Relaxed structures from a DFT study of a vacancy of O at the 180° domain wall on (100) in tetragonal BaTiO3

They can include metastable forms and reference structures, such as a clean host or a free molecule. Learned potentials proposed many of the starting structures, and made any amorphous part.

The defect with the wall at one place (Ba36O107Ti36, charge +2), relaxed in r2SCAN+rVV10:
179
Lattice="8.3186 0 0 0 7.8106 0 -0.0004 0 35.1627" pbc="T T T"
Ba 4.142 0.02 0.004
Ba 8.301 0.02 0.004
O 2.062 1.972 0.003
O 6.221 1.972 0.003
Ba 4.142 3.924 0.004
Ba 8.301 3.924 0.004
O 2.062 5.877 0.003
O 6.222 5.877 0.003
O 2.111 0.019 1.958
O 6.271 0.019 1.958
O 0.102 1.972 1.961
Ti 1.929 1.972 1.952
O 4.261 1.972 1.962
Ti 6.088 1.972 1.952
O 2.111 3.925 1.958
O 6.271 3.925 1.958
O 0.102 5.877 1.962
Ti 1.928 5.878 1.951
O 4.261 5.877 1.961
Ti 6.088 5.878 1.95
Ba 4.083 0.02 3.904
Ba 8.242 0.02 3.904
O 2.107 1.972 3.919
O 6.267 1.972 3.919
Ba 4.083 3.924 3.904
Ba 8.242 3.924 3.904
O 2.107 5.877 3.92
O 6.266 5.877 3.92
Ti 1.925 1.972 5.841
Ti 6.084 1.972 5.842
Ti 1.924 5.877 5.838
Ti 6.083 5.877 5.837
O 2.106 0.019 5.876
O 6.265 0.019 5.876
O 0.103 1.972 5.867
O 4.262 1.972 5.865
O 2.106 3.925 5.876
O 6.265 3.925 5.876
O 0.102 5.877 5.866
O 4.261 5.877 5.867
Ba 4.086 0.021 7.803
Ba 8.245 0.02 7.803
O 2.114 1.972 7.834
O 6.269 1.972 7.834
Ba 4.086 3.924 7.803
Ba 8.245 3.924 7.803
O 2.108 5.877 7.836
O 6.27 5.877 7.836
Ti 1.935 1.972 9.734
Ti 6.088 1.972 9.738
Ti 1.932 5.877 9.73
Ti 6.088 5.878 9.728
O 2.113 0.018 9.794
O 6.27 0.017 9.793
O 0.11 1.972 9.771
O 4.265 1.972 9.78
O 2.113 3.926 9.794
O 6.27 3.926 9.793
O 0.107 5.877 9.78
O 4.264 5.877 9.774
Ba 4.097 0.014 11.706
Ba 8.254 0.023 11.695
O 6.287 1.971 11.744
Ba 4.097 3.93 11.706
Ba 8.254 3.921 11.695
O 2.115 1.972 11.751
O 2.121 5.877 11.762
O 6.26 5.877 11.765
Ti 1.949 1.972 13.638
Ti 6.115 1.973 13.638
Ti 1.92 5.878 13.635
Ti 6.12 5.878 13.639
O 2.12 0.014 13.71
O 6.28 0.017 13.709
O 0.11 1.971 13.691
O 4.272 1.972 13.669
O 2.12 3.929 13.71
O 6.28 3.925 13.708
O 0.096 5.877 13.668
O 4.287 5.877 13.752
Ba 4.117 0.075 15.569
Ba 8.276 0.051 15.584
O 6.279 1.971 15.643
Ba 4.117 3.869 15.569
Ba 8.276 3.893 15.583
O 2.135 1.972 15.654
O 1.98 5.877 15.715
O 6.388 5.876 15.722
O 0.091 1.972 17.58
Ti 1.909 1.971 17.581
O 4.292 1.971 17.579
Ti 6.122 1.974 17.581
O 2.026 3.968 17.58
O 6.322 3.965 17.579
Ti 2.305 5.876 17.58
O 4.161 5.877 17.58
Ti 6.012 5.878 17.581
O 2.026 7.786 17.58
O 6.322 7.786 17.579
O 1.972 5.877 19.444
O 6.38 5.876 19.437
O 2.128 1.972 19.506
O 6.272 1.971 19.516
Ba 4.111 0.075 19.593
Ba 8.27 0.051 19.578
Ba 4.111 3.869 19.593
Ba 8.271 3.893 19.578
O 4.275 5.877 21.406
O 2.112 0.014 21.454
O 6.272 0.017 21.454
O 0.097 1.972 21.467
Ti 1.942 1.972 21.525
O 4.258 1.972 21.488
Ti 6.108 1.972 21.525
O 2.112 3.929 21.453
O 6.272 3.925 21.455
O 0.083 5.877 21.491
Ti 1.913 5.878 21.527
Ti 6.113 5.878 21.525
O 2.055 1.972 23.412
O 6.227 1.971 23.417
O 2.065 5.877 23.401
O 6.204 5.877 23.398
Ba 4.133 0.015 23.458
Ba 8.29 0.023 23.47
Ba 4.133 3.929 23.458
Ba 8.29 3.921 23.47
O 2.005 0.018 25.369
O 6.162 0.017 25.37
Ti 2.189 1.972 25.435
O 4.019 1.972 25.39
Ti 6.345 1.972 25.435
O 8.175 1.972 25.4
O 2.005 3.925 25.369
O 6.162 3.926 25.37
Ti 2.188 5.878 25.44
O 4.017 5.877 25.395
Ti 6.343 5.878 25.442
O 8.173 5.877 25.389
O 2.016 1.972 27.333
O 6.17 1.972 27.335
O 2.012 5.877 27.331
O 6.174 5.877 27.331
Ba 0.036 0.02 27.366
Ba 4.195 0.021 27.366
Ba 0.036 3.924 27.366
Ba 4.195 3.924 27.366
O 2.017 0.019 29.291
O 6.176 0.018 29.292
Ti 2.199 1.972 29.33
O 4.021 1.972 29.304
Ti 6.358 1.972 29.329
O 8.18 1.972 29.302
O 2.017 3.925 29.291
O 6.176 3.925 29.292
Ti 2.199 5.878 29.333
O 4.021 5.877 29.302
Ti 6.358 5.878 29.334
O 8.18 5.877 29.303
O 2.016 1.972 31.249
O 6.175 1.972 31.249
O 2.016 5.877 31.248
O 6.175 5.877 31.249
Ba 0.04 0.02 31.266
Ba 4.2 0.02 31.266
Ba 0.04 3.924 31.266
Ba 4.2 3.924 31.266
O 2.013 0.019 33.21
O 6.172 0.019 33.21
Ti 2.195 1.972 33.22
O 4.022 1.972 33.208
Ti 6.355 1.973 33.22
O 8.182 1.972 33.208
O 2.013 3.925 33.21
O 6.172 3.925 33.21
Ti 2.196 5.877 33.221
O 4.022 5.877 33.208
Ti 6.355 5.878 33.221
O 8.182 5.877 33.208
